Relaxed structures from a DFT study of these cases:
- an O vacancy with added S near the interface of amorphous Al2O3 on amorphous InGaZnO4
- an O vacancy near the interface of amorphous Al2O3 on amorphous InGaZnO4

They can include metastable forms and reference structures, such as a clean host or a free molecule. Learned potentials proposed many of the starting structures, and made any amorphous part.

A periodic cell (Al52Ga20In20O157SZn20, charge +2), relaxed in r2SCAN:
270
Lattice="11 0 0 0 11 0 0 0 25.6374" pbc="T T T"
O 7.577 9.461 0.229
O 0.277 9.904 0.249
Ga 8.306 3.73 0.302
In 2.584 3.928 0.494
Zn 6.952 0.234 0.649
Zn 3.558 0.505 0.672
O 5.71 7.172 0.654
Ga 5.71 5.29 1.049
In 9.416 9.064 1.038
O 8.995 5.288 1.11
In 10.961 6.123 1.146
In 3.587 7.49 1.069
O 1.398 7.702 1.137
O 5.856 3.213 1.166
O 3.858 5.357 1.344
O 3.114 2.17 1.644
O 9.089 2.623 1.591
Zn 10.983 2.882 1.618
O 3.349 9.805 1.627
O 0.443 0.967 1.749
Zn 1.476 9.626 1.823
O 0.954 4.44 2.162
O 5.832 0.237 2.346
O 8.815 10.584 2.446
Ga 5.781 2.069 2.529
O 9.647 7.521 2.532
O 6.432 5.528 2.842
Zn 8.497 5.772 2.966
Ga 10.382 0.294 3.066
O 4.339 7.677 3.066
Ga 2.84 1.977 3.424
Zn 8.833 2.857 3.473
O 0.403 9.715 3.473
In 4.288 9.854 3.506
O 1.068 6.69 3.679
O 7.151 2.058 3.784
O 4.6 2.659 3.869
Zn 4.999 4.652 3.867
Ga 1.351 4.856 3.933
Ga 10.762 7.962 3.938
In 7.395 10.87 4.069
Zn 2.899 7.08 4.19
In 6.099 7.286 4.217
O 2.94 0.36 4.256
O 9.448 4.48 4.256
O 1.671 2.995 4.376
O 10.122 1.455 4.475
O 3.247 5.162 4.537
O 6.057 9.337 4.458
O 7.979 6.807 4.982
Zn 1.581 10.133 5.003
O 2.937 8.781 5.073
Ga 5.768 2.372 5.408
O 6.28 4.161 5.456
O 8.772 10.047 5.469
Zn 0.074 2.994 5.59
O 10.714 8.131 5.746
O 6.598 0.84 5.869
O 0.881 4.912 5.871
In 8.422 4.915 5.994
O 5.113 6.808 6.063
In 2.776 3.978 6.278
In 9.775 0.566 6.441
In 8.719 8.188 6.509
O 4.172 2.352 6.552
Zn 0.38 6.551 6.713
O 0.84 10.75 6.7
Zn 2.728 0.882 6.919
In 3.871 8.242 6.852
O 9.64 2.734 6.952
Zn 5.723 5.263 7.017
O 1.481 2.514 7.136
O 4.177 10.361 7.144
O 9.506 6.269 7.351
O 1.775 7.678 7.625
In 6.446 10.768 7.571
O 7.112 8.745 7.736
O 4.097 4.562 7.935
O 7.379 4.588 7.862
Ga 0.838 9.293 7.866
O 8.481 0.442 8.1
Ga 4.433 2.555 8.465
In 8.094 2.609 8.507
O 6.135 1.876 8.56
O 10.17 9.071 8.649
In 0.276 3.058 8.768
O 4.253 8.275 8.938
O 3.32 1.095 8.979
Zn 8.707 5.531 9.011
Ga 3.928 10.206 9.013
O 2.02 9.778 9.292
O 10.975 1.134 9.505
O 9.494 3.817 9.623
In 6.393 8.173 9.582
O 5.721 10.419 9.624
Ga 4.27 5.108 9.7
Zn 2.29 7.677 9.652
In 9.391 10.928 9.95
Zn 1.685 0.556 10.032
O 1.764 3.871 9.987
O 5.76 6.148 10.111
O 4.475 3.322 10.24
O 8.387 7.048 10.184
Ga 10.039 7.925 10.153
O 0.534 6.934 10.399
Zn 6.156 1.217 10.477
O 8.094 1.518 10.526
O 3.196 6.248 10.672
Ga 2.918 2.96 11.229
O 9.709 9.38 11.308
In 1.21 5.279 11.574
Ga 4.785 6.944 11.612
O 5.939 8.522 11.644
O 2.204 1.336 11.707
In 9.2 2.792 11.758
S 3.18 9.173 11.908
Zn 7.727 6.229 11.953
O 5.312 1.157 12.18
O 0.03 3.575 12.249
O 8.158 4.471 12.408
Zn 5.218 10.258 12.381
O 2.94 4.258 12.513
O 10.109 1.041 12.745
O 3.591 7.812 12.819
Ga 0.898 1.391 13.021
O 5.834 6.303 12.975
Ga 9.579 8.961 13.11
O 8.238 7.703 13.224
Zn 4.404 4.819 13.537
O 0.338 8.25 13.466
Ga 1.776 9.358 13.534
O 0.504 5.623 13.559
Ga 5.972 1.962 13.668
Ga 6.47 8.052 13.709
O 7.818 2.137 13.76
O 5.891 3.746 14.013
Al 0.056 4.006 14.072
Al 7.745 4.048 14.081
O 6.196 9.917 14.06
O 1.297 10.953 14.169
O 1.075 2.598 14.332
O 9.455 9.927 14.63
Al 0.514 6.928 14.658
In 9.326 1.036 14.811
O 9.434 3.801 14.843
O 2.932 9.167 15.043
O 7.448 5.56 15.095
O 5.306 1.362 15.33
O 4.091 5.753 15.313
O 5.641 7.604 15.405
Al 3.643 7.564 15.52
O 1.978 6.778 15.561
Al 6.168 10.818 15.61
O 10.162 7.201 15.705
O 3.102 3.435 15.838
Al 1.944 10.472 15.843
Al 5.803 5.714 15.872
O 0.669 4.311 16.05
Al 1.426 2.553 16.089
Al 2.435 5.067 16.07
Al 8.582 6.483 16.149
Al 9.794 8.966 16.098
O 7.783 0.267 16.206
O 2.312 1.061 16.364
O 10.555 1.885 16.44
Al 4.606 2.715 16.395
O 8.161 8.252 16.416
O 0.421 9.666 16.442
Al 9.792 3.558 16.674
O 5.721 4.099 16.765
O 5.473 9.75 16.828
Al 6.5 8.238 16.994
O 8.049 2.772 17.22
O 8.905 5.109 17.236
O 6.655 6.384 17.412
O 3.862 7.69 17.36
Al 7.255 4.283 17.642
O 2.686 10.145 17.656
Al 7.866 1.111 17.762
O 2.471 5.261 17.837
O 4.318 1.944 17.945
Al 4.164 9.335 17.925
O 1.53 2.616 18.076
Al 2.638 1.112 18.188
Al 0.926 9.578 18.156
Al 2.686 6.877 18.435
O 10.301 3.503 18.498
O 1.337 7.95 18.622
O 10.156 9.094 18.629
O 6.476 0.507 18.675
O 9.312 0.804 18.739
Al 10.874 1.795 18.672
Al 1.137 4.324 18.663
O 0.876 0.226 18.85
O 6.706 8.495 18.764
O 0.092 5.749 18.92
Al 9.433 5.029 19.232
Al 7.181 6.772 19.186
Al 10.651 7.433 19.328
O 7.444 4.711 19.352
O 8.914 6.819 19.358
Al 5.126 1.505 19.492
O 4.522 9.344 19.678
Al 9.447 10.32 19.693
Al 6.365 9.967 19.841
O 3.34 0.883 19.896
O 3.457 6.729 19.998
O 1.882 4.251 20.356
O 5.938 6.375 20.387
O 0.436 1.928 20.464
O 5.986 2.786 20.476
O 7.972 10.188 20.553
Al 0.955 0.211 20.748
Al 6.148 4.604 20.806
Al 4.843 7.754 20.79
O 5.553 0.343 20.911
O 2.042 9.763 20.86
O 9.765 4.692 20.958
O 0.083 7.47 21.048
Al 3.737 10.469 20.983
Al 2.949 5.464 21.11
O 10.424 10.392 21.112
Al 1.303 3.003 21.488
O 6.195 8.772 21.492
O 4.379 4.558 21.659
Al 6.602 1.643 21.833
Al 0.052 5.768 21.838
Al 1.649 8.173 21.797
O 3.6 8.263 22.029
O 1.82 6.284 22.187
Al 7.589 9.604 22.174
O 8.267 2.325 22.259
O 7.184 4.836 22.313
Al 8.865 4.175 22.401
O 2.692 2.449 22.508
O 0.989 0.48 22.557
O 0.45 3.981 22.646
O 3.855 10.929 22.784
Al 4.147 3.35 22.927
Al 10.601 10.241 22.896
O 6.992 0.095 23.037
O 9.064 9.068 23.014
O 5.61 2.376 23.141
O 9.781 5.913 23.116
Al 2.462 0.855 23.327
O 0.769 8.866 23.293
O 5.026 6.444 23.604
Al 4.145 7.914 23.647
Al 6.579 5.755 23.707
Al 9.282 7.446 23.768
Al 5.346 10.827 23.751
Al 8.704 1.703 23.876
O 9.997 0.518 24.213
O 9.322 3.52 24.213
O 7.581 7.158 24.195
Al 0.105 3.931 24.335
O 5.359 9.123 24.267
O 4.067 3.468 24.694
O 2.833 8.047 24.782
O 2.149 0.515 24.984
Al 5.717 2.63 25.021
Al 1.05 8.388 25.017
O 6.705 4.604 25.097
O 5.202 0.8 25.245
O 7.503 1.942 25.184
O 1.014 5.141 25.213
O 10.276 7.646 25.233
Al 6.56 8.212 25.201
O 0.603 2.57 25.343
Al 0.446 0.736 25.508

A periodic cell (Al52Ga20In20O157SZn20, charge +2), relaxed in r2SCAN:
270
Lattice="11 0 0 0 11 0 0 0 25.6374" pbc="T T T"
O 7.578 9.483 0.231
O 0.284 9.919 0.243
Ga 8.297 3.771 0.294
In 2.583 3.963 0.494
Zn 6.959 0.256 0.689
Zn 3.559 0.547 0.688
O 5.712 7.186 0.669
Ga 5.697 5.301 1.087
O 8.972 5.336 1.112
In 3.583 7.514 1.081
In 9.416 9.094 1.057
O 5.854 3.242 1.175
In 10.96 6.152 1.189
O 1.397 7.724 1.152
O 3.843 5.39 1.339
O 3.1 2.217 1.641
O 9.111 2.719 1.607
Zn 0.023 2.9 1.64
O 3.353 9.811 1.591
O 0.415 0.979 1.739
Zn 1.475 9.65 1.838
O 0.939 4.485 2.195
O 5.832 0.299 2.361
O 8.787 10.639 2.43
Ga 5.795 2.135 2.573
O 9.65 7.561 2.557
O 6.397 5.554 2.88
Zn 8.455 5.836 2.973
Ga 10.364 0.313 3.074
O 4.304 7.691 3.093
Ga 2.854 2.044 3.433
Zn 8.86 2.887 3.507
O 0.394 9.742 3.488
In 4.288 9.878 3.475
O 7.161 2.12 3.817
O 1.03 6.712 3.753
O 4.601 2.71 3.9
Zn 4.969 4.717 3.973
Ga 1.325 4.862 3.993
Ga 10.74 8.008 3.997
O 2.952 0.382 4.149
In 7.371 10.929 4.098
O 9.375 4.558 4.247
Zn 2.863 7.118 4.247
In 6.052 7.327 4.28
O 1.627 2.994 4.361
O 10.094 1.485 4.466
O 6.03 9.39 4.468
O 3.192 5.19 4.596
O 7.953 6.882 4.984
Zn 1.622 10.25 4.984
O 2.933 8.845 5.089
O 8.766 10.04 5.423
Ga 5.721 2.432 5.496
O 6.169 4.252 5.549
Zn 0.15 2.919 5.676
O 10.68 8.147 5.821
O 6.628 0.921 5.928
O 0.843 4.87 5.916
In 8.309 4.976 5.955
O 5.06 6.808 6.098
In 9.741 0.544 6.428
In 2.798 4.066 6.425
O 4.157 2.36 6.607
In 8.663 8.229 6.571
O 0.784 10.765 6.648
Zn 0.275 6.486 6.735
In 3.863 8.288 6.873
O 9.737 2.62 7.037
Zn 2.727 0.917 7.082
O 1.52 2.519 7.196
O 4.167 10.403 7.234
Zn 5.678 5.375 7.315
O 9.398 6.277 7.382
O 1.738 7.613 7.548
In 6.375 10.792 7.605
O 7.012 8.77 7.712
Ga 0.732 9.215 7.696
O 7.434 4.41 7.783
O 8.446 0.396 8.105
O 4.031 4.519 8.101
In 8.081 2.524 8.508
Ga 4.414 2.655 8.561
O 10.071 9.014 8.559
O 6.081 1.845 8.654
In 0.231 2.996 8.803
Zn 8.54 5.486 9.02
O 4.179 8.304 8.966
O 3.322 1.12 9.099
O 1.891 9.741 9.108
Ga 3.897 10.213 9.127
O 5.931 6.096 9.218
Zn 2.229 7.632 9.519
O 10.996 1.083 9.598
In 6.292 8.134 9.574
O 9.42 3.78 9.653
O 5.765 10.323 9.716
In 9.381 10.89 9.931
O 1.643 3.928 10.001
Zn 1.677 0.38 10.144
Ga 4.59 5.228 10.123
Ga 9.964 7.892 10.085
O 8.291 7.056 10.197
O 0.476 6.935 10.34
O 4.485 3.371 10.376
Zn 6.143 1.168 10.533
O 8.088 1.454 10.565
O 3.177 6.381 10.697
Ga 2.822 3.02 11.159
O 9.758 9.346 11.27
S 3.194 9.682 11.55
In 1.135 5.35 11.572
O 2.103 1.437 11.683
In 9.164 2.794 11.739
O 5.415 5.798 11.93
Zn 7.503 6.259 11.92
Ga 4.263 7.315 11.966
O 5.828 8.416 12.024
O 5.318 1.217 12.239
O 10.899 3.713 12.269
O 8.133 4.538 12.39
O 2.805 4.261 12.516
Zn 5.129 10.338 12.532
O 10.117 1.068 12.781
Ga 0.93 1.25 13.074
Ga 9.749 8.931 13.072
O 8.279 7.724 13.179
Zn 4.37 4.787 13.397
O 3.267 7.449 13.469
O 0.476 8.255 13.465
Ga 2.157 9.11 13.455
O 0.588 5.625 13.625
Ga 5.986 2.036 13.697
O 7.83 2.204 13.769
Ga 6.698 8.386 13.819
O 5.903 3.842 14.018
O 1.446 10.767 14.02
Al 0.062 4.017 14.074
Al 7.783 4.09 14.068
O 6.306 10.164 14.113
O 1.039 2.559 14.31
O 9.451 9.917 14.569
Al 0.594 6.955 14.687
In 9.319 1.044 14.797
O 9.444 3.857 14.853
O 7.457 5.607 15.036
O 3.079 9.238 15.144
O 5.71 7.613 15.247
O 4.128 5.702 15.284
Al 3.658 7.522 15.326
O 5.348 1.455 15.376
O 1.984 6.786 15.709
O 10.18 7.228 15.668
Al 1.939 10.454 15.748
Al 6.206 10.934 15.71
O 3.091 3.416 15.83
Al 5.819 5.695 15.83
Al 9.804 8.985 16.045
Al 1.416 2.542 16.08
O 0.681 4.291 16.067
Al 2.463 5.062 16.072
Al 8.605 6.499 16.1
O 7.852 0.3 16.247
O 2.268 1.034 16.334
O 8.156 8.271 16.349
O 10.543 1.895 16.424
Al 4.603 2.757 16.422
O 0.422 9.689 16.413
Al 9.812 3.58 16.668
O 5.742 4.112 16.776
O 5.514 9.762 16.813
Al 6.496 8.232 16.961
O 8.073 2.805 17.235
O 8.919 5.141 17.216
O 3.96 7.668 17.296
O 6.665 6.401 17.368
Al 7.275 4.312 17.639
O 2.699 10.164 17.688
Al 7.91 1.156 17.796
O 2.517 5.231 17.846
O 4.302 1.943 17.941
Al 4.169 9.321 17.862
O 1.534 2.6 18.075
Al 0.951 9.593 18.124
Al 2.633 1.079 18.169
Al 2.735 6.887 18.346
O 10.316 3.519 18.499
O 1.364 7.949 18.567
O 10.182 9.105 18.624
O 6.489 0.54 18.654
Al 10.895 1.81 18.697
Al 1.167 4.317 18.65
O 6.747 8.506 18.733
O 9.335 0.833 18.777
O 0.875 0.227 18.858
O 0.118 5.749 18.925
Al 9.447 5.039 19.231
Al 7.2 6.791 19.165
O 7.464 4.742 19.345
O 8.944 6.832 19.346
Al 10.687 7.446 19.284
Al 5.123 1.523 19.484
O 4.544 9.356 19.64
Al 9.472 10.325 19.693
Al 6.38 9.977 19.808
O 3.336 0.902 19.9
O 3.461 6.752 19.953
O 1.888 4.255 20.351
O 5.946 6.395 20.36
O 0.448 1.936 20.481
O 5.989 2.808 20.466
O 7.985 10.198 20.537
Al 0.978 0.214 20.749
Al 6.15 4.628 20.8
Al 4.846 7.775 20.754
O 5.564 0.359 20.889
O 2.068 9.769 20.861
O 9.768 4.702 20.961
O 0.116 7.471 21.017
Al 3.762 10.489 20.962
Al 2.962 5.484 21.062
O 10.446 10.385 21.114
Al 1.319 3.015 21.498
O 6.199 8.787 21.47
O 4.381 4.584 21.647
Al 6.598 1.66 21.831
Al 0.055 5.765 21.843
Al 1.68 8.199 21.798
O 3.615 8.247 22.023
O 1.823 6.3 22.149
Al 7.588 9.621 22.16
O 8.264 2.343 22.26
O 7.184 4.862 22.309
Al 8.854 4.185 22.402
O 2.706 2.463 22.512
O 1.009 0.478 22.56
O 0.468 4.009 22.652
O 3.874 10.937 22.775
Al 4.153 3.38 22.93
Al 10.608 10.252 22.9
O 6.988 0.111 23.027
O 9.062 9.084 23.008
O 5.617 2.406 23.14
O 9.784 5.949 23.103
Al 2.482 0.864 23.327
O 0.766 8.861 23.287
O 5.023 6.441 23.621
Al 6.582 5.769 23.717
Al 4.15 7.917 23.65
Al 9.279 7.47 23.781
Al 5.352 10.834 23.764
Al 8.704 1.72 23.88
O 10.001 0.537 24.204
O 9.321 3.55 24.204
O 7.581 7.172 24.204
Al 0.105 3.951 24.343
O 5.362 9.127 24.268
O 4.07 3.493 24.695
O 2.827 8.043 24.774
O 2.158 0.541 24.985
Al 5.718 2.651 25.03
Al 1.048 8.396 25.027
O 6.706 4.619 25.102
O 5.208 0.821 25.248
O 7.515 1.966 25.199
O 0.997 5.166 25.23
O 10.271 7.664 25.247
Al 6.563 8.227 25.216
O 0.596 2.588 25.345
Al 0.451 0.753 25.506

A periodic cell (Al52Ga20In20O157SZn20, charge +2), relaxed in r2SCAN:
270
Lattice="11 0 0 0 11 0 0 0 25.6374" pbc="T T T"
Ga 8.298 3.742 0.312
O 7.556 9.466 0.254
O 0.27 9.9 0.259
In 2.574 3.926 0.497
Zn 6.927 0.253 0.592
Zn 3.542 0.55 0.672
O 5.672 7.188 0.672
In 9.399 9.047 1.049
Ga 5.719 5.302 1.059
O 8.964 5.316 1.105
In 3.545 7.432 1.099
O 5.892 3.234 1.156
In 10.935 6.12 1.187
O 1.379 7.691 1.161
O 3.863 5.323 1.376
O 9.087 2.637 1.605
Zn 10.991 2.894 1.63
O 3.327 9.828 1.601
O 0.441 0.972 1.727
O 3.063 2.181 1.671
Zn 1.456 9.598 1.834
O 0.937 4.458 2.232
O 5.887 0.303 2.328
Ga 5.867 2.131 2.546
O 8.846 10.514 2.524
O 9.662 7.535 2.575
O 6.411 5.568 2.855
Ga 10.41 0.29 3.044
Zn 8.46 5.804 2.971
O 4.244 7.633 3.128
In 4.321 9.786 3.398
Ga 2.888 2.085 3.468
Zn 8.92 2.903 3.505
O 0.456 9.74 3.535
O 4.646 2.762 3.812
O 1.071 6.744 3.797
O 7.21 2.122 3.857
Zn 4.909 4.76 3.881
Ga 1.341 4.877 4.005
Ga 10.752 7.992 4.008
In 7.354 10.88 4.026
O 9.4 4.587 4.235
O 3.111 0.406 4.287
In 6.06 7.25 4.326
O 6.069 9.301 4.325
O 10.127 1.444 4.426
Zn 2.868 7.154 4.403
O 1.674 2.975 4.482
O 3.187 5.201 4.628
O 7.944 6.875 5.099
Zn 1.624 10.268 5.055
O 2.99 8.915 5.232
Ga 5.871 2.566 5.356
O 6.233 4.346 5.472
O 6.115 0.76 5.674
Zn 0.024 3.049 5.749
O 10.632 8.193 5.831
O 8.388 10.149 5.757
O 0.818 4.903 5.885
Zn 4.098 0.522 5.997
In 8.335 4.89 6.008
O 5.062 6.864 6.17
In 9.725 0.623 6.371
O 4.207 2.408 6.445
In 2.724 3.975 6.418
O 0.636 10.763 6.635
O 9.3 2.763 6.667
Zn 0.244 6.493 6.741
In 8.655 8.172 6.69
In 3.846 8.238 7.05
O 4.57 10.241 7.322
O 1.244 2.669 7.362
Zn 5.644 5.418 7.363
O 9.414 6.244 7.423
In 6.706 10.766 7.449
O 1.746 7.542 7.591
Ga 0.768 9.178 7.697
O 7.343 4.461 7.862
O 4.024 4.471 8.008
O 7.134 8.806 8.009
O 8.618 0.474 8.152
Zn 1.609 0.904 8.291
O 6.194 1.738 8.44
Ga 4.542 2.665 8.379
In 8.143 2.592 8.509
O 10.172 8.963 8.62
O 2.028 10.017 8.787
O 3.462 1.275 8.998
In 0.287 3.269 9.15
Zn 8.416 5.578 9.055
Ga 3.879 10.379 9.108
O 4.051 8.38 9.185
O 5.915 6.2 9.299
O 0.076 1.242 9.523
Zn 2.288 7.398 9.536
O 9.404 3.88 9.668
In 6.185 8.232 9.764
In 9.572 10.965 9.998
O 1.989 3.706 10.141
Ga 10.085 7.84 10.144
O 5.528 10.419 10.104
O 4.833 3.304 10.264
Ga 4.827 5.155 10.323
O 8.39 7.06 10.297
O 0.587 6.805 10.378
Zn 6.155 1.333 10.469
O 8.11 1.492 10.546
O 3.281 6.239 10.797
Ga 3.269 2.674 11.171
O 9.854 9.353 11.27
S 2.159 0.544 11.409
In 1.423 5.139 11.635
In 9.128 2.802 11.808
Zn 7.681 6.278 12.008
O 5.671 8.459 12.01
O 5.522 5.744 12.074
Ga 4.325 7.154 12.083
O 3.065 10.288 12.083
O 5.153 1.39 12.181
O 10.955 3.636 12.214
Zn 5.115 10.418 12.204
O 8.111 4.51 12.426
O 3.035 3.916 12.509
O 10.028 1.029 12.785
Ga 0.82 1.171 13.136
Ga 9.773 8.976 13.07
O 8.223 7.843 13.152
O 3.241 7.63 13.409
O 0.516 8.265 13.379
Ga 2.184 9.236 13.47
Zn 4.362 4.667 13.553
O 0.773 5.538 13.61
Ga 5.931 2.009 13.707
O 7.783 2.162 13.749
Ga 6.628 8.49 13.78
Al 0.07 3.976 14.035
O 6.215 10.264 14.011
O 5.919 3.791 14.139
Al 7.746 4.067 14.094
O 1.302 10.736 14.158
O 1.032 2.518 14.302
Al 0.635 6.948 14.579
O 9.456 9.921 14.585
In 9.255 1.037 14.834
O 9.439 3.832 14.816
O 7.447 5.626 15.018
O 5.717 7.67 15.226
O 3.089 9.292 15.173
O 4.125 5.76 15.252
Al 3.639 7.575 15.343
O 5.278 1.459 15.389
O 10.177 7.198 15.515
O 1.973 6.816 15.674
Al 6.132 10.939 15.666
O 3.077 3.454 15.816
Al 5.818 5.737 15.839
Al 1.919 10.442 15.843
O 0.653 4.281 16.046
Al 9.839 8.944 16.012
Al 1.405 2.542 16.077
Al 2.414 5.089 16.066
Al 8.623 6.491 16.061
O 7.777 0.291 16.23
O 2.265 1.045 16.359
O 10.521 1.887 16.423
Al 4.583 2.791 16.435
O 8.214 8.252 16.387
O 0.412 9.64 16.476
Al 9.808 3.581 16.655
O 5.711 4.158 16.802
O 5.503 9.761 16.803
Al 6.539 8.267 16.965
O 8.042 2.793 17.201
O 8.899 5.138 17.182
O 3.928 7.674 17.292
O 6.642 6.444 17.362
Al 7.266 4.304 17.632
O 2.681 10.164 17.71
Al 7.869 1.145 17.784
O 2.486 5.246 17.835
Al 4.161 9.321 17.863
O 4.279 1.983 17.96
O 1.508 2.618 18.074
Al 2.613 1.103 18.188
Al 0.931 9.578 18.193
Al 2.726 6.888 18.367
O 10.278 3.517 18.491
O 1.36 7.939 18.614
O 6.456 0.543 18.66
Al 10.863 1.814 18.69
Al 1.144 4.332 18.66
O 6.75 8.534 18.738
O 10.187 9.1 18.703
O 9.303 0.825 18.762
O 0.856 0.242 18.865
O 0.091 5.75 18.91
Al 9.435 5.042 19.239
Al 7.191 6.806 19.156
O 7.454 4.736 19.333
Al 10.668 7.435 19.334
O 8.922 6.825 19.352
Al 5.102 1.53 19.494
O 4.53 9.353 19.642
Al 9.446 10.335 19.711
Al 6.359 9.989 19.82
O 3.32 0.902 19.907
O 3.463 6.744 19.965
O 1.88 4.264 20.354
O 5.945 6.4 20.357
O 0.426 1.95 20.48
O 5.984 2.809 20.47
O 7.958 10.222 20.555
Al 0.946 0.229 20.758
Al 6.147 4.631 20.79
Al 4.837 7.772 20.764
O 5.543 0.363 20.9
O 2.029 9.77 20.858
O 9.771 4.7 20.965
Al 3.729 10.475 20.961
Al 2.95 5.489 21.084
O 0.082 7.471 21.057
O 10.408 10.424 21.137
Al 1.304 3.025 21.494
O 6.186 8.787 21.481
O 4.379 4.586 21.649
Al 6.594 1.661 21.827
Al 0.056 5.778 21.849
Al 1.647 8.18 21.794
O 3.598 8.267 22.023
O 1.83 6.295 22.183
Al 7.577 9.619 22.168
O 8.261 2.342 22.26
O 7.182 4.863 22.302
Al 8.857 4.194 22.402
O 2.694 2.467 22.512
O 0.99 0.488 22.568
O 0.463 4.006 22.662
O 3.847 10.935 22.769
Al 4.143 3.381 22.923
Al 10.597 10.248 22.906
O 6.973 0.105 23.036
O 9.049 9.079 23.021
O 5.609 2.409 23.135
O 9.775 5.925 23.123
Al 2.466 0.87 23.321
O 0.762 8.868 23.301
O 5.016 6.45 23.621
Al 6.573 5.771 23.701
Al 4.126 7.915 23.651
Al 5.328 10.829 23.741
Al 9.267 7.457 23.775
Al 8.711 1.723 23.873
O 9.995 0.53 24.222
O 9.32 3.532 24.218
O 7.567 7.172 24.212
Al 0.1 3.949 24.346
O 5.337 9.132 24.273
O 4.062 3.483 24.697
O 2.817 8.023 24.8
O 2.147 0.529 24.979
Al 5.72 2.656 25.006
Al 1.036 8.379 25.024
O 6.701 4.617 25.086
O 5.184 0.821 25.231
O 7.502 1.952 25.175
O 10.262 7.645 25.246
Al 6.532 8.22 25.213
O 1 5.15 25.253
O 0.604 2.585 25.352
Al 0.444 0.741 25.502
